Relaxed surfaces of Pd5B (P21/c)

Miller indices refer to the conventional cell with roughly a = 6.4 Å, b = 8.2 Å, c = 9.0 Å, beta = 134.5°. A slab's termination, or an adsorbate's site, needn't be the most stable one. Unless it was free, the lattice is the bulk crystal's, which may come from another functional.

A (010) slab (8 B and 40 Pd atoms), relaxed in r2SCAN:
48
Lattice="6.3461 0 0 0.0387 6.4151 0 0 0 28.6885" pbc="T T F"
Pd 2.216 0.29 7.239
Pd 4.792 1.576 7.242
Pd 6.051 5.434 7.151
B 2.865 2.22 7.258
Pd 0.944 2.876 7.257
Pd 3.518 4.155 7.263
B 6.025 5.387 9.147
Pd 0.335 0.962 9.236
Pd 5.401 3.458 9.241
Pd 1.651 4.787 9.228
Pd 4.1 6.098 9.232
Pd 2.876 2.238 9.329
Pd 3.52 4.178 11.222
Pd 2.282 0.31 11.3
Pd 4.738 1.629 11.3
Pd 0.989 2.951 11.286
Pd 6.053 5.446 11.291
B 0.36 1.021 11.355
Pd 2.858 2.24 13.31
Pd 5.477 3.523 13.314
B 3.553 4.233 13.256
Pd 1.582 4.839 13.317
Pd 4.184 6.159 13.324
Pd 0.323 0.967 13.392
Pd 6.062 5.448 15.296
Pd 2.201 0.256 15.364
Pd 4.803 1.577 15.372
B 2.831 2.182 15.432
Pd 0.908 2.892 15.374
Pd 3.527 4.175 15.379
B 6.025 5.394 17.333
Pd 0.332 0.969 17.398
Pd 5.396 3.465 17.402
Pd 1.647 4.786 17.389
Pd 4.103 6.105 17.389
Pd 2.864 2.237 17.467
Pd 0.983 2.958 19.448
Pd 3.509 4.177 19.36
Pd 2.285 0.317 19.457
B 0.36 1.028 19.541
Pd 4.734 1.628 19.461
Pd 6.049 5.453 19.452
Pd 2.867 2.261 21.426
Pd 5.441 3.539 21.431
B 3.52 4.195 21.43
Pd 1.593 4.839 21.447
Pd 4.169 6.125 21.45
Pd 0.334 0.981 21.538

A (010) slab (8 B and 40 Pd atoms), relaxed in r2SCAN:
48
Lattice="6.3461 0 0 0.0387 6.4151 0 0 0 28.69" pbc="T T F"
Pd 2.83 2.253 7.213
Pd 5.44 3.496 7.231
B 3.551 4.234 7.169
Pd 1.618 4.849 7.228
Pd 4.203 6.131 7.227
Pd 0.31 0.961 7.326
Pd 2.205 0.258 9.236
Pd 4.798 1.569 9.248
Pd 6.065 5.442 9.188
B 2.828 2.185 9.295
Pd 0.899 2.893 9.257
Pd 3.527 4.177 9.291
B 6.022 5.394 11.222
Pd 0.341 0.969 11.276
Pd 5.398 3.466 11.297
Pd 1.648 4.785 11.286
Pd 4.103 6.113 11.286
Pd 2.872 2.24 11.351
Pd 2.286 0.319 13.339
Pd 4.741 1.635 13.332
Pd 0.995 2.955 13.324
Pd 3.519 4.178 13.254
Pd 6.056 5.451 13.341
B 0.364 1.029 13.395
Pd 2.863 2.244 15.349
B 3.556 4.237 15.295
Pd 0.326 0.97 15.436
Pd 5.479 3.527 15.351
Pd 1.587 4.842 15.358
Pd 4.187 6.162 15.366
Pd 6.064 5.447 17.339
Pd 2.206 0.258 17.393
Pd 4.802 1.578 17.404
Pd 0.91 2.905 17.404
Pd 3.534 4.177 17.414
B 2.83 2.187 17.468
Pd 0.334 0.969 19.399
Pd 1.645 4.777 19.442
B 6.02 5.392 19.395
Pd 4.091 6.101 19.433
Pd 2.873 2.235 19.502
Pd 5.397 3.465 19.455
Pd 3.502 4.169 21.364
Pd 2.247 0.288 21.459
B 0.359 1.026 21.521
Pd 4.772 1.641 21.462
Pd 1.011 2.923 21.463
Pd 6.022 5.46 21.477

A (11-1) slab (12 B and 60 Pd atoms), relaxed in r2SCAN:
72
Lattice="6.4152 0 0 -0.0383 10.334 0 0 0 29.1602" pbc="T T F"
Pd 6.019 7.77 7.296
Pd 5.373 4.867 7.49
Pd 4.764 2.163 7.736
Pd 4.075 9.603 7.972
Pd 3.36 6.903 8.184
Pd 2.823 4.162 8.393
Pd 2.192 1.335 8.649
B 5.287 6.5 8.65
Pd 1.556 8.916 8.889
B 4.196 0.874 9.179
Pd 0.918 6.089 9.196
Pd 0.232 3.336 9.397
Pd 6.151 0.536 9.667
B 2.166 3.013 9.923
Pd 5.395 8.148 9.997
Pd 4.743 5.306 10.238
Pd 4.155 2.567 10.479
B 0.994 7.767 10.493
Pd 3.458 10.082 10.749
Pd 2.907 7.32 10.971
Pd 2.205 4.599 11.232
Pd 1.553 1.772 11.465
Pd 0.927 9.389 11.742
Pd 0.291 6.539 12.005
Pd 6.09 3.809 12.149
Pd 5.446 0.948 12.397
Pd 4.798 8.577 12.687
Pd 4.155 5.72 12.917
Pd 3.455 3.011 13.186
Pd 2.896 0.275 13.409
B 5.388 2.573 13.627
Pd 2.219 7.771 13.686
Pd 1.618 5.022 13.932
Pd 0.969 2.208 14.203
B 4.217 7.304 14.201
Pd 0.23 9.791 14.438
Pd 6.147 6.98 14.722
Pd 5.446 4.229 14.958
B 2.16 9.467 14.96
Pd 4.798 1.415 15.228
B 1.027 3.864 15.533
Pd 4.158 9 15.474
Pd 3.519 6.162 15.751
Pd 2.96 3.426 15.974
Pd 2.261 0.717 16.243
Pd 1.579 8.194 16.473
Pd 0.969 5.489 16.763
Pd 0.325 2.629 17.011
Pd 6.086 10.232 17.155
Pd 5.45 7.382 17.419
Pd 4.863 4.665 17.696
Pd 4.21 1.838 17.928
Pd 3.47 9.451 18.19
Pd 2.919 6.689 18.411
Pd 2.261 3.87 18.681
B 5.383 9.004 18.668
Pd 1.673 1.131 18.922
B 4.249 3.424 19.238
Pd 0.982 8.623 19.163
Pd 0.264 5.901 19.494
Pd 6.184 3.101 19.763
Pd 5.498 0.348 19.964
B 2.22 5.563 19.981
Pd 4.82 7.855 20.271
Pd 4.223 5.102 20.512
B 1.09 10.271 20.51
Pd 3.592 2.275 20.767
Pd 3.017 9.868 20.976
Pd 2.302 7.168 21.188
Pd 1.652 4.274 21.424
Pd 1.042 1.57 21.67
Pd 0.358 9.001 21.864

A (110) slab (12 B and 60 Pd atoms), relaxed in r2SCAN:
72
Lattice="8.9965 0 0 4.4492 9.3273 0 0 0 26.064" pbc="T T F"
Pd 7.582 4.56 7.278
Pd 9.441 6.579 7.549
Pd 11.23 8.795 7.728
Pd 8.481 1.717 7.816
Pd 10.346 3.938 8.03
Pd 3.095 6.182 8.108
Pd 4.911 8.327 8.361
B 9.384 8.39 8.45
Pd 2.249 1.271 8.557
Pd 4.03 3.451 8.672
B 8.468 3.597 8.767
Pd 5.823 5.763 8.948
Pd 7.539 7.971 9.166
Pd 4.908 0.888 9.341
B 0.445 0.754 9.378
Pd 6.631 3.06 9.553
B 3.968 5.229 9.644
Pd 8.474 5.359 9.848
Pd 10.31 7.49 10.066
Pd 7.582 0.397 10.216
Pd 9.405 2.635 10.405
Pd 11.166 4.851 10.568
Pd 3.994 7.091 10.738
Pd 5.818 9.285 11.005
Pd 3.111 2.233 11.06
Pd 4.913 4.412 11.341
Pd 6.743 6.672 11.547
Pd 8.499 8.865 11.725
Pd 5.877 1.787 11.901
Pd 7.577 4.004 12.098
Pd 9.406 6.143 12.344
B 4.926 6.235 12.416
Pd 11.239 8.425 12.55
Pd 8.531 1.273 12.717
B 4.02 1.422 12.685
Pd 10.375 3.557 12.903
Pd 3.07 5.77 13.161
Pd 4.914 8.055 13.347
B 9.426 7.905 13.379
Pd 2.207 0.902 13.514
B 8.52 3.093 13.648
Pd 4.04 3.184 13.72
Pd 5.868 5.324 13.966
Pd 7.569 7.54 14.163
Pd 4.946 0.462 14.339
Pd 6.702 2.655 14.517
Pd 8.533 4.915 14.723
Pd 10.334 7.094 15.004
Pd 7.628 0.042 15.059
Pd 9.452 2.237 15.326
Pd 2.28 4.477 15.496
Pd 4.04 6.693 15.659
Pd 5.864 8.931 15.848
Pd 3.135 1.837 15.998
Pd 4.972 3.969 16.216
B 9.477 4.099 16.42
Pd 6.814 6.267 16.511
Pd 8.538 8.439 16.723
B 13.001 8.573 16.686
Pd 5.907 1.356 16.898
Pd 7.622 3.565 17.116
B 4.977 5.73 17.297
Pd 9.416 5.876 17.392
Pd 11.196 8.056 17.507
B 4.062 0.937 17.614
Pd 8.535 1 17.703
Pd 10.35 3.145 17.956
Pd 3.099 5.389 18.034
Pd 4.964 7.61 18.248
Pd 2.216 0.532 18.336
Pd 4.004 2.748 18.515
Pd 5.864 4.767 18.787

A (001) slab (8 B and 40 Pd atoms), relaxed in r2SCAN:
48
Lattice="6.3461 0 0 0 8.156 0 0 0 26.6026" pbc="T T F"
Pd 5.142 5.104 7.232
Pd 5.373 1.052 7.315
B 3.459 1.03 7.92
Pd 3.449 3.061 7.941
Pd 3.468 7.159 7.943
Pd 1.653 5.116 8.449
Pd 1.533 1.025 8.522
B 6.035 5.166 9.007
Pd 6.043 3.06 9.09
Pd 6.032 7.201 9.086
Pd 4.078 5.102 9.805
Pd 4.136 1.02 9.875
Pd 2.263 3.053 10.415
Pd 2.175 7.131 10.366
Pd 0.328 5.113 11.045
Pd 0.313 0.956 11.06
B 0.344 2.998 11.106
Pd 4.733 3.051 11.726
Pd 4.801 7.126 11.67
Pd 2.845 1.033 12.335
Pd 2.867 5.028 12.338
B 2.837 7.067 12.281
Pd 0.98 3.062 13.043
Pd 0.911 7.125 12.99
Pd 5.474 1.031 13.613
Pd 5.405 5.094 13.56
B 3.548 1.089 14.322
Pd 3.518 3.128 14.265
Pd 3.54 7.123 14.267
Pd 1.584 1.03 14.933
Pd 1.652 5.105 14.877
B 6.041 5.158 15.496
Pd 6.072 7.2 15.543
Pd 6.056 3.043 15.558
Pd 4.21 1.025 16.236
Pd 4.122 5.103 16.188
Pd 2.249 7.136 16.728
Pd 2.307 3.054 16.797
Pd 0.353 0.955 17.517
Pd 0.341 5.096 17.512
B 0.35 2.99 17.595
Pd 4.851 7.131 18.081
Pd 4.732 3.04 18.153
Pd 2.917 0.997 18.66
Pd 2.936 5.095 18.662
B 2.926 7.126 18.682
Pd 1.012 7.104 19.287
Pd 1.243 3.052 19.371

A (021) slab (12 B and 60 Pd atoms), relaxed in r2SCAN:
72
Lattice="6.3461 0 0 0.0774 15.2032 0 0 0 25.4004" pbc="T T F"
Pd 3.626 15.129 7.34
Pd 6.081 8.535 7.926
Pd 2.893 12.251 7.928
Pd 6.056 0.77 8.045
Pd 5.39 5.628 8.583
Pd 2.266 9.412 8.57
Pd 5.53 13.259 8.572
Pd 2.23 1.882 8.693
B 3.629 13.919 8.926
B 0.3 2.447 8.99
Pd 1.645 6.759 9.226
Pd 4.841 10.57 9.228
Pd 4.716 2.992 9.256
Pd 1.629 14.379 9.278
B 6.025 7.297 9.479
B 2.868 11.024 9.6
Pd 0.976 4.118 9.889
Pd 4.088 7.86 9.914
Pd 0.938 11.649 9.941
Pd 4.135 0.32 10.06
Pd 3.48 5.159 10.501
Pd 0.362 8.97 10.637
Pd 0.318 1.325 10.746
Pd 3.56 12.732 10.689
Pd 2.845 2.449 11.333
Pd 6.039 6.232 11.323
Pd 6.102 13.865 11.27
Pd 2.913 9.994 11.375
Pd 5.476 3.535 11.959
Pd 2.328 7.301 11.995
Pd 5.436 11.074 11.978
Pd 2.278 14.873 12.003
B 3.56 4.175 12.289
B 0.407 7.875 12.44
Pd 4.803 0.777 12.744
Pd 1.582 4.637 12.656
Pd 4.78 8.432 12.72
Pd 1.683 12.185 12.68
B 6.055 12.742 12.961
B 2.825 1.239 13.112
Pd 0.909 1.879 13.441
Pd 4.184 5.744 13.397
Pd 1.026 9.543 13.423
Pd 4.134 13.316 13.405
Pd 3.549 10.623 14.025
Pd 3.54 2.965 14.067
Pd 0.36 6.752 14.131
Pd 0.424 14.385 14.078
Pd 6.067 4.089 14.654
Pd 2.902 7.885 14.711
Pd 6.1 11.647 14.763
Pd 2.905 0.255 14.899
Pd 2.25 5.094 15.341
Pd 5.409 1.296 15.512
Pd 5.524 8.968 15.46
Pd 2.374 12.757 15.486
B 3.595 9.593 15.801
B 0.438 13.32 15.922
Pd 1.669 2.422 16.144
Pd 4.834 6.238 16.123
Pd 1.622 10.047 16.172
Pd 4.817 13.858 16.174
B 6.085 2.967 16.411
B 2.833 6.698 16.475
Pd 4.155 3.532 16.707
Pd 0.933 7.358 16.829
Pd 4.196 11.206 16.83
Pd 1.072 14.989 16.817
Pd 0.329 4.644 17.355
Pd 3.569 8.366 17.472
Pd 0.382 12.082 17.474
Pd 2.836 5.488 18.06

A (11-2) slab (12 B and 60 Pd atoms), relaxed in r2SCAN:
72
Lattice="9.0509 0 0 -4.4767 9.3141 0 0 0 25.8808" pbc="T T F"
Pd 0.965 3.22 7.341
Pd 2.748 5.508 7.379
Pd 4.608 7.762 7.583
Pd 1.855 0.631 7.874
Pd 3.682 2.77 7.927
B -0.837 2.936 8.093
Pd 5.503 5.045 8.119
Pd -1.691 7.33 8.259
Pd 4.527 0.222 8.454
Pd 6.384 2.416 8.64
B 3.606 4.552 8.906
Pd -0.879 4.749 8.923
Pd 0.953 6.81 8.995
B 5.577 6.907 9.114
Pd 2.817 9.111 9.176
Pd 0.014 1.909 9.586
Pd 1.778 4.212 9.764
Pd 3.644 6.445 9.925
B 1.042 8.581 9.973
Pd -3.58 8.679 10.156
Pd 2.684 1.593 10.275
Pd 4.568 3.738 10.523
Pd -2.644 5.971 10.737
Pd -0.869 8.193 10.838
Pd 5.448 1.122 11.033
Pd 7.226 3.334 11.195
Pd 0.032 5.595 11.434
Pd 1.869 7.755 11.669
Pd 8.107 0.597 11.829
B 3.555 0.713 11.892
Pd 0.926 2.883 12.082
Pd 2.799 5.135 12.253
Pd 4.527 7.35 12.435
Pd 1.736 0.218 12.674
B -0.982 2.383 12.811
Pd 3.61 2.513 12.871
Pd 5.441 4.629 13.01
B 0.982 4.759 13.07
Pd -1.736 6.924 13.207
Pd 0.047 9.106 13.446
Pd 6.252 2.007 13.628
Pd -0.926 4.259 13.799
B 5.496 6.428 13.989
Pd 0.944 6.545 14.051
Pd 2.705 8.701 14.211
Pd -0.032 1.547 14.447
Pd 1.825 3.808 14.686
Pd 3.603 6.02 14.848
Pd -3.607 8.263 15.043
Pd 2.644 1.171 15.144
Pd 4.482 3.404 15.357
Pd 6.367 5.549 15.606
Pd -0.897 7.777 15.725
B 3.532 7.875 15.908
Pd 5.407 0.697 15.956
Pd 7.273 2.93 16.117
Pd -0.014 5.233 16.294
Pd 1.758 7.345 16.705
B 3.474 0.235 16.767
Pd 8.098 0.332 16.886
Pd 0.879 2.393 16.958
B 5.445 2.59 16.975
Pd 2.667 4.726 17.241
Pd 4.524 6.92 17.427
Pd -2.786 9.126 17.622
Pd 3.548 2.097 17.762
B 0.837 4.206 17.787
Pd 5.368 4.372 17.954
Pd -1.855 6.511 18.007
Pd -0.033 8.694 18.298
Pd 6.303 1.634 18.502
Pd -0.965 3.922 18.54

A (12-1) slab (12 B and 60 Pd atoms), relaxed in r2SCAN:
72
Lattice="6.4152 0 0 -0.0766 15.0866 0 0 0 26.0564" pbc="T T F"
Pd 4.091 0.554 7.354
Pd 4.77 3.462 7.975
Pd 1.473 14.822 8.008
Pd 2.187 2.423 8.572
Pd 5.379 6.106 8.584
Pd 5.376 13.713 8.71
B 4.177 1.783 8.921
B 0.9 13.178 9.02
Pd 2.846 5.162 9.247
Pd 6.135 1.33 9.289
Pd 6.057 8.921 9.27
Pd 2.833 12.679 9.293
Pd 0.24 4.057 9.921
Pd 3.405 7.853 9.873
Pd 0.251 11.528 9.979
Pd 3.494 0.208 10.055
B 5.313 7.289 10.199
B 2.17 3.575 10.317
Pd 4.088 10.523 10.449
Pd 0.944 6.736 10.564
Pd 4.155 2.968 10.703
Pd 0.88 14.324 10.753
Pd 1.61 9.476 11.207
Pd 4.77 5.64 11.331
Pd 4.763 13.219 11.316
Pd 1.558 1.892 11.371
Pd 5.438 0.792 11.992
Pd 5.409 8.407 11.986
Pd 2.179 12.14 11.992
Pd 2.207 4.636 12.063
B 4.167 11.492 12.236
B 0.997 7.859 12.347
Pd 6.082 3.549 12.678
Pd 2.918 7.279 12.653
Pd 6.106 11.051 12.66
Pd 2.829 14.907 12.72
Pd 3.472 9.928 13.336
Pd 3.459 2.469 13.404
Pd 0.295 6.199 13.378
Pd 0.195 13.784 13.396
B 5.38 1.889 13.709
B 2.133 13.342 13.821
Pd 4.17 5.112 13.993
Pd 0.967 1.341 14.071
Pd 0.939 8.956 14.064
Pd 4.122 12.695 14.064
Pd 1.607 4.108 14.726
Pd 4.819 7.856 14.685
Pd 1.538 11.615 14.74
Pd 4.767 0.272 14.85
Pd 5.421 10.511 15.303
Pd 2.222 6.78 15.353
Pd 5.433 3.012 15.492
Pd 2.212 14.312 15.608
B 4.207 6.173 15.74
B 1.064 2.459 15.858
Pd 2.883 9.54 16.001
Pd 6.137 5.691 16.135
Pd 6.049 13.306 16.077
Pd 2.972 1.895 16.183
Pd 0.32 0.827 16.786
Pd 3.531 4.585 16.809
Pd 0.242 8.418 16.767
Pd 3.467 12.155 16.763
B 5.4 11.656 17.036
B 2.2 7.965 17.136
Pd 0.924 11.122 17.347
Pd 0.998 3.642 17.473
Pd 4.19 7.325 17.485
Pd 4.828 10.012 18.049
Pd 1.607 6.286 18.082
Pd 2.286 9.194 18.702

A (10-2) slab (12 B and 60 Pd atoms), relaxed in r2SCAN:
72
Lattice="8.156 0 0 0 9.0509 0 0 0 27.8597" pbc="T T F"
Pd 5.091 0.23 7.286
Pd 7.143 4.755 7.286
Pd 7.16 1.848 8.102
Pd 3.038 1.962 8.104
Pd 5.074 6.373 8.102
Pd 1.04 6.488 8.104
Pd 1.043 3.687 8.978
Pd 5.011 3.694 8.954
B 7.05 3.658 8.959
Pd 3.035 8.212 8.978
B 5.184 8.183 8.959
Pd 7.223 8.22 8.954
Pd 0.946 0.988 9.846
Pd 3.132 5.514 9.846
Pd 5.116 1.037 9.929
B 2.985 1.06 9.884
B 1.093 5.585 9.884
Pd 7.118 5.563 9.929
Pd 7.139 2.8 10.834
Pd 3.052 2.886 10.821
Pd 5.095 7.326 10.834
Pd 1.026 7.412 10.821
Pd 7.139 0.116 11.637
Pd 5.095 4.642 11.637
Pd 3.042 0.12 11.724
Pd 1.036 4.645 11.724
Pd 1.031 1.968 12.525
Pd 3.047 6.493 12.525
Pd 5.1 1.878 12.567
Pd 7.134 6.403 12.567
Pd 3.048 3.745 13.488
B 5.17 3.695 13.465
Pd 7.207 3.755 13.475
B 7.064 8.22 13.465
Pd 1.03 8.271 13.488
Pd 5.027 8.281 13.475
B 1.092 1.123 14.394
Pd 3.129 1.063 14.385
Pd 7.126 1.073 14.372
Pd 0.949 5.588 14.385
B 2.986 5.649 14.394
Pd 5.108 5.598 14.372
Pd 1.022 2.941 15.293
Pd 5.109 2.85 15.335
Pd 7.125 7.376 15.335
Pd 3.056 7.466 15.293
Pd 5.114 0.173 16.136
Pd 7.12 4.698 16.136
Pd 1.017 0.176 16.223
Pd 3.061 4.702 16.223
Pd 7.13 1.932 17.039
Pd 3.061 2.018 17.026
Pd 1.017 6.543 17.026
Pd 5.104 6.457 17.039
Pd 1.038 3.781 17.93
Pd 3.04 8.306 17.93
Pd 5.024 3.83 18.014
B 7.063 3.758 17.975
B 5.171 8.284 17.975
Pd 7.21 8.355 18.014
Pd 0.933 1.124 18.905
Pd 5.121 1.132 18.882
B 2.972 1.16 18.901
Pd 3.145 5.649 18.905
B 1.106 5.686 18.901
Pd 7.113 5.657 18.882
Pd 7.116 2.856 19.756
Pd 3.082 2.97 19.758
Pd 5.118 7.381 19.756
Pd 0.996 7.496 19.758
Pd 3.065 0.063 20.574
Pd 1.013 4.588 20.574

A (100) slab (12 B and 60 Pd atoms), relaxed in r2SCAN:
72
Lattice="8.156 0 0 0 8.9965 0 0 0 27.8659" pbc="T T F"
Pd 7.109 2.175 7.35
Pd 5.125 6.673 7.35
Pd 0.986 3.961 8.149
Pd 5.094 4.013 8.124
Pd 3.092 8.459 8.149
Pd 7.14 8.512 8.124
B 7.122 4.02 8.166
B 5.112 8.518 8.166
Pd 1.118 1.27 8.801
Pd 2.96 5.768 8.801
Pd 5.064 1.36 8.987
Pd 7.17 5.858 8.987
Pd 3.048 3.046 9.784
Pd 1.03 7.545 9.784
Pd 7.146 3.058 9.993
Pd 5.088 7.556 9.993
B 1.075 0.429 10.635
B 3.003 4.927 10.635
Pd 7.132 0.398 10.75
Pd 5.102 4.897 10.75
Pd 3.116 0.409 10.771
Pd 0.962 4.907 10.771
Pd 5.1 2.149 11.673
Pd 1.035 2.221 11.672
Pd 7.134 6.647 11.673
Pd 3.043 6.719 11.672
Pd 3.043 3.99 12.561
B 5.16 3.97 12.639
Pd 7.205 3.982 12.606
Pd 1.035 8.488 12.561
Pd 5.029 8.48 12.606
B 7.074 8.468 12.639
Pd 3.06 1.314 13.421
Pd 1.018 5.812 13.421
Pd 7.122 1.321 13.518
Pd 5.112 5.819 13.518
Pd 1.034 3.03 14.348
Pd 3.044 7.528 14.348
Pd 5.096 3.038 14.445
Pd 7.138 7.536 14.445
B 2.996 0.381 15.227
B 1.082 4.879 15.227
Pd 0.951 0.369 15.26
Pd 5.113 0.361 15.305
Pd 3.127 4.867 15.26
Pd 7.121 4.859 15.305
Pd 7.121 2.13 16.194
Pd 3.056 2.202 16.192
Pd 5.113 6.628 16.194
Pd 1.022 6.7 16.192
Pd 5.04 3.943 17.095
Pd 1.024 3.953 17.116
Pd 7.194 8.441 17.095
Pd 3.054 8.451 17.116
B 7.081 3.922 17.231
B 5.153 8.42 17.231
Pd 1.01 1.293 17.873
Pd 3.068 5.791 17.873
Pd 5.108 1.305 18.082
Pd 7.126 5.803 18.082
Pd 3.092 2.991 18.879
Pd 0.986 7.49 18.879
Pd 7.038 3.081 19.065
Pd 5.196 7.579 19.065
B 1.034 0.332 19.7
Pd 3.062 0.338 19.742
Pd 7.17 0.39 19.717
Pd 1.016 4.836 19.742
B 3.044 4.83 19.7
Pd 5.064 4.889 19.717
Pd 1.047 2.176 20.516
Pd 3.031 6.675 20.516
